Relaxed crystal structures

EuCd7Zn8Te8Se8 (R3m), relaxed in r2SCAN+rVV10:
{"group": "R3m", "cell": {"a": 8.668, "c": 42.586}, "sites": [["Eu", "3a", 0, 0, 0.0005], ["Cd", "3a", 0, 0, 0.5008], ["Cd", "9b", 0.5006, 0.4994, -0.0003], ["Cd", "9b", 0.5003, 0.4997, 0.5], ["Zn", "3a", 0, 0, 0.2458], ["Zn", "3a", 0, 0, 0.7459], ["Zn", "9b", 0.4985, 0.5015, 0.2445], ["Zn", "9b", 0.5024, 0.4976, 0.7476], ["Te", "3a", 0, 0, 0.4355], ["Te", "3a", 0, 0, 0.928], ["Te", "9b", 0.4998, 0.5002, 0.4335], ["Te", "9b", 0.5004, 0.4996, 0.9331], ["Se", "3a", 0, 0, 0.1882], ["Se", "3a", 0, 0, 0.6881], ["Se", "9b", 0.4995, 0.5005, 0.1873], ["Se", "9b", 0.5111, 0.4889, 0.6905]]}

GdCuCd7Zn7Te8Se8 (Cm), relaxed in r2SCAN+rVV10:
{"group": "Cm", "cell": {"a": 14.963, "b": 8.655, "c": 14.761, "beta": 109.86}, "sites": [["Gd", "2a", 0.0461, 0, 0.1213], ["Cd", "2a", 0.5017, 0, -0.005], ["Cd", "4b", 0.2477, 0.2524, -0.0062], ["Cd", "2a", 0.509, 0, 0.5221], ["Cd", "2a", 0.0008, 0, 0.5007], ["Cd", "4b", 0.2499, 0.2488, 0.4991], ["Zn", "2a", 0.2472, 0, 0.7394], ["Zn", "2a", 0.7614, 0, 0.7452], ["Zn", "4b", 0.4938, 0.2675, 0.746], ["Zn", "2a", 0.743, 0, 0.2355], ["Cu", "2a", 0.2498, 0, 0.2401], ["Zn", "4b", 0.9925, 0.2755, 0.2464], ["Te", "2a", 0.4291, 0, 0.319], ["Te", "2a", 0.9332, 0, 0.2955], ["Te", "4b", 0.1808, 0.2457, 0.2951], ["Te", "2a", 0.9453, 0, 0.8328], ["Te", "2a", 0.4338, 0, 0.7959], ["Te", "4b", 0.1824, 0.252, 0.7947], ["Se", "2a", 0.188, 0, 0.5623], ["Se", "2a", 0.6952, 0, 0.5682], ["Se", "4b", 0.4379, 0.2561, 0.5688], ["Se", "2a", 0.6886, 0, 0.0609], ["Se", "2a", 0.2016, 0, 0.0662], ["Se", "4b", 0.9361, 0.2642, 0.0687]]}

GdCd7Zn8AsTe7Se8 (R3m), relaxed in r2SCAN+rVV10:
{"group": "R3m", "cell": {"a": 8.613, "c": 42.166}, "sites": [["Gd", "3a", 0, 0, -0.0018], ["Cd", "3a", 0, 0, 0.5028], ["Cd", "9b", 0.5019, 0.4981, -0.0032], ["Cd", "9b", 0.4996, 0.5004, 0.5005], ["Zn", "3a", 0, 0, 0.2465], ["Zn", "3a", 0, 0, 0.7455], ["Zn", "9b", 0.5144, 0.4856, 0.247], ["Zn", "9b", 0.5014, 0.4986, 0.7472], ["Te", "3a", 0, 0, 0.4352], ["As", "3a", 0, 0, 0.9328], ["Te", "9b", 0.4996, 0.5004, 0.4332], ["Te", "9b", 0.5021, 0.4979, 0.9313], ["Se", "3a", 0, 0, 0.188], ["Se", "3a", 0, 0, 0.6875], ["Se", "9b", 0.5011, 0.4989, 0.1885], ["Se", "9b", 0.5064, 0.4936, 0.6886]]}

GdCd7Zn8GeTe7Se8 (R3m), relaxed in r2SCAN+rVV10:
{"group": "R3m", "cell": {"a": 8.648, "c": 41.835}, "sites": [["Gd", "3a", 0, 0, -0.0093], ["Cd", "3a", 0, 0, 0.5005], ["Cd", "9b", 0.5013, 0.4987, -0.002], ["Cd", "9b", 0.499, 0.501, 0.5011], ["Zn", "3a", 0, 0, 0.2465], ["Zn", "3a", 0, 0, 0.746], ["Zn", "9b", 0.5086, 0.4914, 0.248], ["Zn", "9b", 0.4992, 0.5008, 0.7464], ["Te", "3a", 0, 0, 0.4325], ["Ge", "3a", 0, 0, 0.924], ["Te", "9b", 0.4998, 0.5002, 0.4332], ["Te", "9b", 0.5013, 0.4987, 0.9319], ["Se", "3a", 0, 0, 0.1878], ["Se", "3a", 0, 0, 0.6877], ["Se", "9b", 0.4994, 0.5006, 0.1883], ["Se", "9b", 0.5003, 0.4997, 0.6871]]}

GdCd7Zn8SbTe7Se8 (R3m), relaxed in r2SCAN+rVV10:
{"group": "R3m", "cell": {"a": 8.674, "c": 42.111}, "sites": [["Gd", "3a", 0, 0, 0.0074], ["Cd", "3a", 0, 0, 0.5038], ["Cd", "9b", 0.5029, 0.4971, -0.0035], ["Cd", "9b", 0.4995, 0.5005, 0.5006], ["Zn", "3a", 0, 0, 0.246], ["Zn", "3a", 0, 0, 0.7454], ["Zn", "9b", 0.5091, 0.4909, 0.247], ["Zn", "9b", 0.5032, 0.4968, 0.7477], ["Te", "3a", 0, 0, 0.4364], ["Sb", "3a", 0, 0, 0.9372], ["Te", "9b", 0.4998, 0.5002, 0.433], ["Te", "9b", 0.5014, 0.4986, 0.9309], ["Se", "3a", 0, 0, 0.1874], ["Se", "3a", 0, 0, 0.6872], ["Se", "9b", 0.5014, 0.4986, 0.1883], ["Se", "9b", 0.5119, 0.4881, 0.6892]]}

GdCd7Zn8AsTe7Se8 (R3m), relaxed in r2SCANh:
{"group": "R3m", "cell": {"a": 8.668, "c": 42.365}, "sites": [["Gd", "3a", 0, 0, -0.0023], ["Cd", "3a", 0, 0, 0.5026], ["Cd", "9b", 0.5017, 0.4983, -0.0028], ["Cd", "9b", 0.4995, 0.5005, 0.5008], ["Zn", "3a", 0, 0, 0.2466], ["Zn", "3a", 0, 0, 0.7455], ["Zn", "9b", 0.5142, 0.4858, 0.2469], ["Zn", "9b", 0.5011, 0.4989, 0.7473], ["Te", "3a", 0, 0, 0.4351], ["As", "3a", 0, 0, 0.9325], ["Te", "9b", 0.4996, 0.5004, 0.4333], ["Te", "9b", 0.5018, 0.4982, 0.9317], ["Se", "3a", 0, 0, 0.188], ["Se", "3a", 0, 0, 0.6875], ["Se", "9b", 0.5008, 0.4992, 0.1884], ["Se", "9b", 0.5055, 0.4945, 0.6885]]}

GdCd7Zn8AsTe7Se8 (Cm), relaxed in r2SCAN+rVV10:
{"group": "Cm", "cell": {"a": 14.779, "b": 8.616, "c": 15.032, "beta": 110}, "sites": [["Gd", "2a", -0.0348, 0, -0.0211], ["Cd", "2a", 0.4986, 0, 0.4994], ["Cd", "2a", 0.5044, 0, 0.0021], ["Cd", "4b", 0.7363, 0.2712, 0.0024], ["Cd", "2a", 0.0011, 0, 0.4996], ["Cd", "4b", 0.25, 0.2497, 0.4994], ["Zn", "2a", 0.2504, 0, 0.7389], ["Zn", "2a", 0.7435, 0, 0.2368], ["Zn", "2a", 0.7546, 0, 0.7342], ["Zn", "4b", 1.0012, 0.2467, 0.7372], ["Zn", "2a", 0.235, 0, 0.2292], ["Zn", "4b", 0.4949, 0.2458, 0.2424], ["Te", "2a", 0.4266, 0, 0.3008], ["Se", "2a", 0.9356, 0, 0.7832], ["Te", "2a", 0.9334, 0, 0.3008], ["Te", "4b", 0.1829, 0.2514, 0.3013], ["Te", "2a", 0.4402, 0, 0.8018], ["Te", "4b", 0.6919, 0.2475, 0.802], ["Se", "2a", 0.1912, 0, 0.5662], ["Se", "2a", 0.6927, 0, 0.0645], ["Se", "2a", 0.689, 0, 0.5633], ["Se", "4b", 0.9403, 0.2492, 0.5653], ["As", "2a", 0.1613, 0, 0.0604], ["Se", "4b", 0.9306, 0.2628, 0.0675]]}
